Relaxed structures from a DFT study of Os on Ir's site at the 1/2⟨110⟩ 60° dislocation in Ir (Fm-3m)

They can include metastable forms and reference structures, such as a clean host or a free molecule. Learned potentials proposed many of the starting structures, and made any amorphous part.

The defect in the dipole's cell (Ir629Os), relaxed in PBEsol with the first 426 atoms held:
630
Lattice="41.2196 0 -0.6772 1.2199 26.5685 0.7014 0 0 8.1259" pbc="T T T"
Ir 24.336 1.26 -0.314
Ir 26.027 3.374 -0.24
Ir 32.51 5.323 -0.163
Ir 27.737 5.492 -0.171
Ir 22.82 5.698 -0.175
Ir 40.429 3.069 -0.131
Ir 37.247 5.254 -0.142
Ir 34.148 7.5 -0.118
Ir 38.822 7.468 -0.115
Ir 29.502 7.641 -0.119
Ir 24.94 7.872 -0.109
Ir 20.484 8.04 -0.073
Ir 35.735 9.694 -0.085
Ir 40.367 9.702 -0.11
Ir 31.114 9.81 -0.072
Ir 26.536 10.019 -0.053
Ir 16.011 7.983 0.024
Ir 21.998 10.23 -0.01
Ir 28.119 12.183 -0.007
Ir 23.564 12.403 0.025
Ir 17.475 10.246 0.074
Ir 19.005 12.484 0.07
Ir 25.146 14.57 0.064
Ir 15.953 14.682 0.139
Ir 20.551 14.695 0.09
Ir 22.118 16.889 0.12
Ir 12.946 10.178 0.213
Ir 14.444 12.432 0.158
Ir 11.351 14.57 0.23
Ir 23.715 19.074 0.159
Ir 11.497 7.925 0.259
Ir 9.859 12.287 0.304
Ir 23.893 25.694 0.313
Ir 8.376 9.992 0.387
Ir 5.27 12.09 0.448
Ir 6.76 14.384 0.36
Ir 2.274 7.549 0.544
Ir 6.922 7.704 0.468
Ir 3.773 9.811 0.503
Ir 2.463 0.949 0.604
Ir 3.997 3.19 0.607
Ir 0.762 5.301 0.563
Ir 5.506 5.436 0.586
Ir 0.671 11.952 0.553
Ir 7.292 1.122 0.678
Ir 8.803 3.365 0.669
Ir 10.305 5.602 0.677
Ir 12.145 1.304 0.775
Ir 17.028 1.386 0.948
Ir 13.699 3.519 0.879
Ir 21.9 1.357 1.022
Ir 18.641 3.585 1.041
Ir 23.597 3.489 1.104
Ir 15.245 5.711 1.092
Ir 34.88 5.274 1.2
Ir 39.614 5.263 1.228
Ir 30.131 5.398 1.186
Ir 25.317 5.599 1.183
Ir 20.22 5.746 1.175
Ir 36.484 7.469 1.239
Ir 41.159 7.496 1.235
Ir 31.819 7.558 1.235
Ir 27.206 7.746 1.238
Ir 18.258 8.008 1.315
Ir 22.705 7.995 1.259
Ir 33.421 9.737 1.276
Ir 38.051 9.682 1.26
Ir 28.818 9.905 1.289
Ir 24.265 10.141 1.319
Ir 19.733 10.259 1.379
Ir 25.842 12.299 1.363
Ir 21.284 12.469 1.398
Ir 22.851 14.649 1.43
Ir 5.482 23.209 1.39
Ir 6.988 25.452 1.382
Ir 13.752 7.978 1.495
Ir 15.216 10.219 1.49
Ir 16.726 12.467 1.462
Ir 13.652 14.636 1.533
Ir 18.251 14.704 1.465
Ir 24.428 16.827 1.468
Ir 15.171 16.891 1.512
Ir 19.802 16.921 1.481
Ir 12.038 19.034 1.535
Ir 16.707 19.131 1.51
Ir 21.382 19.122 1.511
Ir 8.789 21.141 1.481
Ir 13.537 21.285 1.504
Ir 18.272 21.353 1.531
Ir 10.291 23.387 1.456
Ir 15.081 23.522 1.514
Ir 11.82 25.629 1.454
Ir 12.154 12.372 1.579
Ir 9.054 14.484 1.645
Ir 10.546 16.768 1.584
Ir 7.398 18.868 1.626
Ir 23.007 21.306 1.554
Ir 24.653 23.467 1.613
Ir 19.867 23.557 1.579
Ir 16.652 25.742 1.564
Ir 21.483 25.749 1.647
Ir 9.222 7.81 1.74
Ir 10.664 10.097 1.656
Ir 7.565 12.187 1.735
Ir 5.95 16.577 1.71
Ir 6.079 9.893 1.807
Ir 4.466 14.286 1.794
Ir 1.602 3.119 1.934
Ir 3.131 5.362 1.928
Ir 4.603 7.618 1.871
Ir 1.461 9.747 1.895
Ir 2.972 12.011 1.86
Ir 4.875 1.031 1.997
Ir 6.399 3.274 1.99
Ir 7.892 5.521 1.958
Ir 9.719 1.218 2.072
Ir 11.224 3.461 2.081
Ir 14.583 1.353 2.225
Ir 19.468 1.397 2.347
Ir 16.165 3.555 2.34
Ir 12.782 5.647 2.277
Ir 24.336 1.26 2.395
Ir 21.138 3.581 2.435
Ir 26.027 3.374 2.469
Ir 32.51 5.323 2.546
Ir 27.737 5.492 2.538
Ir 17.706 5.741 2.507
Ir 22.82 5.698 2.534
Ir 40.429 3.069 2.577
Ir 37.247 5.254 2.567
Ir 34.148 7.5 2.59
Ir 38.822 7.468 2.594
Ir 29.502 7.641 2.589
Ir 24.94 7.872 2.6
Ir 20.484 8.04 2.636
Ir 35.735 9.694 2.624
Ir 40.367 9.702 2.598
Ir 31.114 9.81 2.636
Ir 16.011 7.983 2.732
Ir 26.536 10.019 2.656
Ir 21.998 10.23 2.698
Ir 28.119 12.183 2.702
Ir 23.564 12.403 2.733
Ir 4.559 25.355 2.693
Ir 17.475 10.246 2.783
Ir 19.005 12.484 2.778
Ir 25.146 14.57 2.772
Ir 15.953 14.682 2.848
Ir 20.551 14.695 2.799
Ir 17.486 16.921 2.847
Ir 22.118 16.889 2.828
Ir 6.395 21.055 2.807
Ir 11.166 21.22 2.848
Ir 7.888 23.301 2.78
Ir 12.688 23.464 2.837
Ir 9.407 25.544 2.772
Ir 12.946 10.178 2.922
Ir 14.444 12.432 2.867
Ir 11.351 14.57 2.938
Ir 12.857 16.839 2.896
Ir 9.711 18.96 2.923
Ir 14.371 19.093 2.871
Ir 19.045 19.142 2.863
Ir 23.715 19.074 2.867
Ir 15.905 21.333 2.87
Ir 20.639 21.343 2.898
Ir 17.475 23.554 2.904
Ir 14.233 25.7 2.857
Ir 11.497 7.925 2.968
Ir 9.859 12.287 3.013
Ir 8.244 16.68 2.993
Ir 22.258 23.529 2.953
Ir 23.893 25.694 3.022
Ir 19.07 25.762 2.969
Ir 8.376 9.992 3.096
Ir 6.76 14.384 3.069
Ir 5.106 18.754 3.079
Ir 6.922 7.704 3.177
Ir 3.773 9.811 3.212
Ir 5.27 12.09 3.156
Ir 2.463 0.949 3.312
Ir 3.997 3.19 3.316
Ir 0.762 5.301 3.272
Ir 5.506 5.436 3.295
Ir 2.274 7.549 3.253
Ir 0.671 11.952 3.262
Ir 7.292 1.122 3.386
Ir 8.803 3.365 3.377
Ir 10.305 5.602 3.386
Ir 12.145 1.304 3.484
Ir 13.699 3.519 3.587
Ir 17.028 1.386 3.657
Ir 21.9 1.357 3.731
Ir 18.641 3.585 3.749
Ir 23.597 3.489 3.813
Ir 15.245 5.711 3.801
Ir 34.88 5.274 3.908
Ir 39.614 5.263 3.937
Ir 30.131 5.398 3.894
Ir 25.317 5.599 3.892
Ir 20.22 5.746 3.883
Ir 36.484 7.469 3.947
Ir 41.159 7.496 3.944
Ir 31.819 7.558 3.943
Ir 27.206 7.746 3.947
Ir 18.258 8.008 4.023
Ir 22.705 7.995 3.968
Ir 33.421 9.737 3.985
Ir 38.051 9.682 3.968
Ir 28.818 9.905 3.998
Ir 24.265 10.141 4.028
Ir 19.733 10.259 4.088
Ir 25.842 12.299 4.071
Ir 21.284 12.469 4.106
Ir 22.851 14.649 4.139
Ir 5.482 23.209 4.098
Ir 6.988 25.452 4.091
Ir 13.752 7.978 4.203
Ir 15.216 10.219 4.199
Ir 16.726 12.467 4.17
Ir 13.652 14.636 4.241
Ir 18.251 14.704 4.174
Ir 24.428 16.827 4.177
Ir 15.171 16.891 4.221
Ir 19.802 16.921 4.19
Ir 12.038 19.034 4.244
Ir 16.707 19.132 4.218
Ir 21.382 19.122 4.219
Ir 8.789 21.141 4.19
Ir 13.537 21.285 4.213
Ir 18.272 21.353 4.239
Ir 10.291 23.387 4.164
Ir 15.081 23.522 4.222
Ir 11.82 25.629 4.163
Ir 12.154 12.372 4.288
Ir 10.546 16.768 4.292
Ir 7.398 18.868 4.335
Ir 23.007 21.306 4.263
Ir 24.653 23.467 4.322
Ir 19.867 23.557 4.287
Ir 16.652 25.742 4.273
Ir 9.222 7.81 4.449
Ir 10.664 10.097 4.365
Ir 7.565 12.187 4.444
Ir 9.054 14.484 4.353
Ir 5.95 16.577 4.419
Ir 21.483 25.749 4.355
Ir 6.079 9.893 4.516
Ir 4.466 14.286 4.503
Ir 1.602 3.119 4.642
Ir 3.131 5.362 4.637
Ir 4.603 7.618 4.579
Ir 1.461 9.747 4.604
Ir 2.972 12.011 4.569
Ir 4.875 1.031 4.705
Ir 6.399 3.274 4.699
Ir 7.892 5.521 4.667
Ir 9.719 1.218 4.78
Ir 11.224 3.461 4.79
Ir 14.583 1.353 4.933
Ir 16.165 3.555 5.048
Ir 12.782 5.647 4.985
Ir 24.336 1.26 5.103
Ir 19.468 1.397 5.056
Ir 21.138 3.581 5.144
Ir 26.027 3.374 5.178
Ir 27.737 5.492 5.246
Ir 17.706 5.741 5.216
Ir 22.82 5.698 5.243
Ir 40.429 3.069 5.286
Ir 32.51 5.323 5.254
Ir 37.247 5.254 5.275
Ir 34.148 7.5 5.299
Ir 38.822 7.468 5.302
Ir 29.502 7.641 5.298
Ir 24.94 7.872 5.308
Ir 20.484 8.04 5.344
Ir 35.735 9.694 5.333
Ir 40.367 9.702 5.307
Ir 31.114 9.81 5.345
Ir 16.011 7.983 5.441
Ir 26.536 10.019 5.365
Ir 21.998 10.23 5.407
Ir 28.119 12.183 5.411
Ir 23.564 12.403 5.442
Ir 4.559 25.355 5.402
Ir 17.475 10.246 5.492
Ir 19.005 12.484 5.487
Ir 25.146 14.57 5.481
Ir 20.551 14.695 5.508
Ir 22.118 16.889 5.537
Ir 6.395 21.055 5.516
Ir 7.888 23.301 5.489
Ir 12.688 23.464 5.546
Ir 9.407 25.544 5.481
Ir 12.946 10.178 5.63
Ir 14.444 12.432 5.576
Ir 11.351 14.57 5.647
Ir 15.953 14.682 5.556
Ir 12.857 16.839 5.605
Ir 17.486 16.921 5.556
Ir 9.711 18.96 5.631
Ir 14.371 19.093 5.58
Ir 19.045 19.142 5.572
Ir 23.715 19.074 5.576
Ir 11.166 21.22 5.557
Ir 15.905 21.333 5.579
Ir 20.639 21.343 5.607
Ir 17.475 23.554 5.613
Ir 14.233 25.7 5.565
Ir 11.497 7.925 5.676
Ir 9.859 12.287 5.722
Ir 8.244 16.68 5.702
Ir 22.258 23.529 5.662
Ir 23.893 25.694 5.73
Ir 19.07 25.762 5.678
Ir 8.376 9.992 5.804
Ir 6.76 14.384 5.778
Ir 5.106 18.754 5.788
Ir 6.922 7.704 5.885
Ir 3.773 9.811 5.921
Ir 5.27 12.09 5.865
Ir 2.463 0.949 6.021
Ir 3.997 3.19 6.024
Ir 0.762 5.301 5.981
Ir 5.506 5.436 6.003
Ir 2.274 7.549 5.961
Ir 0.671 11.952 5.971
Ir 7.292 1.122 6.095
Ir 8.803 3.365 6.086
Ir 10.305 5.602 6.094
Ir 12.145 1.304 6.192
Ir 13.699 3.519 6.296
Ir 17.028 1.386 6.366
Ir 21.9 1.357 6.439
Ir 23.597 3.489 6.521
Ir 18.641 3.585 6.458
Ir 15.245 5.711 6.509
Ir 34.88 5.274 6.617
Ir 39.614 5.263 6.645
Ir 30.131 5.398 6.603
Ir 25.317 5.599 6.6
Ir 20.22 5.746 6.592
Ir 36.484 7.469 6.656
Ir 41.159 7.496 6.652
Ir 31.819 7.558 6.652
Ir 27.206 7.746 6.655
Ir 18.258 8.008 6.732
Ir 22.705 7.995 6.677
Ir 33.421 9.737 6.694
Ir 38.051 9.682 6.677
Ir 28.818 9.905 6.707
Ir 24.265 10.141 6.737
Ir 19.733 10.259 6.796
Ir 25.842 12.299 6.78
Ir 21.284 12.469 6.815
Ir 22.851 14.649 6.848
Ir 5.482 23.209 6.807
Ir 6.988 25.452 6.799
Ir 13.752 7.978 6.912
Ir 15.216 10.219 6.908
Ir 16.726 12.467 6.879
Ir 18.251 14.704 6.882
Ir 24.428 16.827 6.886
Ir 15.171 16.891 6.929
Ir 19.802 16.921 6.899
Ir 16.707 19.132 6.927
Ir 21.382 19.122 6.928
Ir 8.789 21.141 6.899
Ir 13.537 21.285 6.922
Ir 18.272 21.353 6.948
Ir 10.291 23.387 6.873
Ir 15.081 23.522 6.931
Ir 11.82 25.629 6.871
Ir 12.154 12.372 6.997
Ir 13.652 14.636 6.95
Ir 10.546 16.768 7.001
Ir 7.398 18.868 7.043
Ir 12.038 19.034 6.952
Ir 23.007 21.306 6.971
Ir 24.653 23.467 7.03
Ir 19.867 23.557 6.996
Ir 16.652 25.742 6.982
Ir 10.664 10.097 7.074
Ir 9.054 14.484 7.062
Ir 5.95 16.577 7.128
Ir 21.483 25.749 7.064
Ir 9.222 7.81 7.158
Ir 6.079 9.893 7.224
Ir 7.565 12.187 7.153
Ir 4.466 14.286 7.211
Ir 3.131 5.362 7.346
Ir 4.603 7.618 7.288
Ir 1.461 9.747 7.313
Ir 2.972 12.011 7.277
Ir 4.875 1.031 7.414
Ir 1.602 3.119 7.351
Ir 6.399 3.274 7.407
Ir 7.892 5.521 7.376
Ir 9.719 1.218 7.489
Ir 11.224 3.461 7.498
Ir 14.583 1.353 7.642
Ir 12.782 5.647 7.694
Ir 19.468 1.397 7.765
Ir 16.165 3.555 7.757
Ir 21.138 3.581 7.852
Ir 17.706 5.741 7.925
Ir 4.559 25.355 8.11
Ir 6.395 21.055 8.225
Ir 7.888 23.301 8.198
Ir 9.407 25.544 8.19
Ir 12.857 16.839 8.313
Ir 17.486 16.921 8.265
Ir 9.711 18.96 8.34
Ir 14.371 19.093 8.289
Ir 19.045 19.142 8.28
Ir 11.166 21.22 8.266
Ir 15.905 21.333 8.287
Ir 20.639 21.343 8.316
Ir 12.688 23.464 8.254
Ir 17.475 23.554 8.321
Ir 14.233 25.7 8.274
Ir 8.244 16.68 8.411
Ir 22.258 23.529 8.371
Ir 19.07 25.762 8.387
Ir 5.106 18.754 8.497
Ir 34.022 0.874 -0.262
Ir 29.192 1.038 -0.292
Ir 38.854 0.858 -0.19
Ir 35.643 3.057 -0.193
Ir 30.854 3.169 -0.224
Ir 37.292 11.903 -0.064
Ir 38.823 14.135 -0.053
Ir 40.338 16.381 -0.075
Ir 41.802 18.628 -0.055
Ir 32.693 11.983 -0.032
Ir 34.264 14.158 0.003
Ir 29.708 14.349 0.036
Ir 35.819 16.356 0.027
Ir 31.285 16.506 0.081
Ir 26.726 16.74 0.108
Ir 32.853 18.643 0.141
Ir 37.297 18.596 0.096
Ir 28.339 18.901 0.158
Os 35.272 20.872 0.218
Ir 30.192 21.045 0.211
Ir 25.383 21.24 0.206
Ir 40.235 20.884 0.271
Ir 36.812 23.011 0.333
Ir 31.903 23.153 0.286
Ir 27.057 23.378 0.269
Ir 28.735 25.495 0.338
Ir 3.663 16.477 0.445
Ir 38.477 25.224 0.429
Ir 33.601 25.278 0.365
Ir 2.171 14.211 0.516
Ir 41.778 23.073 0.465
Ir 36.433 0.848 1.12
Ir 31.61 0.941 1.074
Ir 26.767 1.149 1.052
Ir 33.252 3.098 1.143
Ir 28.448 3.264 1.122
Ir 38.035 3.05 1.187
Ir 34.992 11.925 1.309
Ir 39.59 11.915 1.266
Ir 30.401 12.072 1.334
Ir 36.544 14.127 1.334
Ir 41.103 14.161 1.254
Ir 38.079 16.36 1.337
Ir 3.973 20.985 1.342
Ir 2.131 25.278 1.272
Ir 31.985 14.237 1.375
Ir 27.431 14.466 1.405
Ir 33.555 16.402 1.413
Ir 39.542 18.624 1.4
Ir 29.012 16.63 1.452
Ir 35.072 18.59 1.482
Ir 30.614 18.782 1.508
Ir 26.035 19 1.514
Ir 32.681 20.938 1.565
Ir 37.747 20.864 1.58
Ir 27.774 21.151 1.563
Ir 34.358 23.039 1.648
Ir 29.477 23.271 1.63
Ir 39.314 23.037 1.736
Ir 36.033 25.222 1.743
Ir 31.166 25.382 1.703
Ir 26.31 25.604 1.682
Ir 40.908 25.239 1.846
Ir 0.05 0.887 1.905
Ir 1.384 16.411 1.886
Ir 2.838 18.653 1.852
Ir 34.021 0.875 2.446
Ir 29.191 1.038 2.417
Ir 1.479 20.936 2.422
Ir 38.85 0.856 2.518
Ir 35.643 3.058 2.516
Ir 30.855 3.167 2.486
Ir 37.292 11.904 2.645
Ir 40.338 16.38 2.634
Ir 32.693 11.982 2.676
Ir 38.823 14.135 2.655
Ir 34.264 14.157 2.712
Ir 29.709 14.349 2.745
Ir 35.82 16.351 2.737
Ir 41.802 18.627 2.653
Ir 3.048 23.116 2.664
Ir 31.286 16.506 2.79
Ir 26.726 16.74 2.816
Ir 37.302 18.582 2.803
Ir 32.854 18.644 2.851
Ir 28.338 18.901 2.866
Ir 35.237 20.875 2.91
Ir 30.176 21.045 2.921
Ir 25.385 21.241 2.915
Ir 40.251 20.883 2.983
Ir 31.906 23.152 2.993
Ir 27.059 23.379 2.977
Ir 28.735 25.496 3.047
Ir 36.841 23.024 3.052
Ir 38.466 25.216 3.134
Ir 33.597 25.284 3.076
Ir 2.171 14.211 3.225
Ir 3.664 16.476 3.154
Ir 41.787 23.073 3.176
Ir 36.433 0.848 3.828
Ir 31.609 0.943 3.784
Ir 26.767 1.148 3.761
Ir 28.447 3.264 3.831
Ir 38.035 3.049 3.896
Ir 33.252 3.098 3.852
Ir 34.992 11.924 4.017
Ir 39.59 11.915 3.974
Ir 30.401 12.072 4.043
Ir 36.545 14.124 4.043
Ir 41.103 14.162 3.963
Ir 38.081 16.357 4.046
Ir 3.971 20.986 4.05
Ir 2.134 25.279 3.98
Ir 31.985 14.237 4.084
Ir 27.43 14.465 4.114
Ir 33.555 16.403 4.122
Ir 39.544 18.623 4.108
Ir 29.012 16.631 4.16
Ir 35.078 18.583 4.19
Ir 30.614 18.783 4.217
Ir 26.034 18.999 4.222
Ir 32.647 20.935 4.277
Ir 37.783 20.86 4.292
Ir 27.77 21.151 4.273
Ir 29.475 23.272 4.34
Ir 34.346 23.05 4.364
Ir 39.322 23.043 4.447
Ir 31.165 25.38 4.412
Ir 26.311 25.603 4.391
Ir 36.026 25.221 4.451
Ir 0.05 0.887 4.613
Ir 1.384 16.411 4.595
Ir 2.839 18.652 4.56
Ir 40.912 25.242 4.554
Ir 29.192 1.038 5.125
Ir 1.492 20.936 5.135
Ir 34.021 0.874 5.156
Ir 38.851 0.856 5.227
Ir 35.643 3.058 5.224
Ir 30.855 3.168 5.193
Ir 40.339 16.381 5.343
Ir 37.291 11.904 5.353
Ir 32.693 11.982 5.385
Ir 38.823 14.134 5.364
Ir 34.264 14.157 5.421
Ir 35.821 16.352 5.442
Ir 41.802 18.628 5.362
Ir 3.047 23.118 5.374
Ir 29.709 14.349 5.454
Ir 31.286 16.506 5.499
Ir 26.726 16.74 5.525
Ir 37.303 18.584 5.51
Ir 32.855 18.644 5.559
Ir 28.337 18.902 5.575
Ir 30.176 21.044 5.627
Ir 25.385 21.24 5.623
Ir 35.24 20.885 5.655
Ir 40.25 20.883 5.683
Ir 36.845 23.03 5.746
Ir 31.905 23.15 5.704
Ir 27.058 23.379 5.687
Ir 38.468 25.218 5.845
Ir 33.595 25.283 5.781
Ir 28.735 25.495 5.756
Ir 2.171 14.211 5.934
Ir 3.663 16.477 5.863
Ir 41.782 23.075 5.883
Ir 36.433 0.848 6.537
Ir 31.61 0.941 6.493
Ir 26.767 1.149 6.469
Ir 28.448 3.264 6.539
Ir 38.035 3.049 6.605
Ir 33.251 3.098 6.561
Ir 34.992 11.925 6.726
Ir 39.59 11.914 6.683
Ir 41.102 14.161 6.672
Ir 2.133 25.279 6.689
Ir 30.401 12.072 6.751
Ir 36.544 14.127 6.752
Ir 31.985 14.237 6.792
Ir 27.431 14.466 6.823
Ir 33.555 16.403 6.831
Ir 38.08 16.36 6.755
Ir 39.54 18.629 6.82
Ir 3.967 20.986 6.757
Ir 29.012 16.63 6.869
Ir 35.075 18.587 6.896
Ir 30.614 18.782 6.924
Ir 26.035 19 6.931
Ir 32.688 20.94 6.989
Ir 37.747 20.87 7.007
Ir 27.773 21.151 6.983
Ir 29.477 23.27 7.049
Ir 34.364 23.039 7.084
Ir 31.165 25.381 7.121
Ir 26.311 25.604 7.099
Ir 39.316 23.041 7.156
Ir 36.035 25.224 7.16
Ir 0.051 0.887 7.322
Ir 1.384 16.411 7.304
Ir 2.838 18.653 7.27
Ir 40.909 25.241 7.263
Ir 1.475 20.937 7.841
Ir 3.046 23.115 8.083
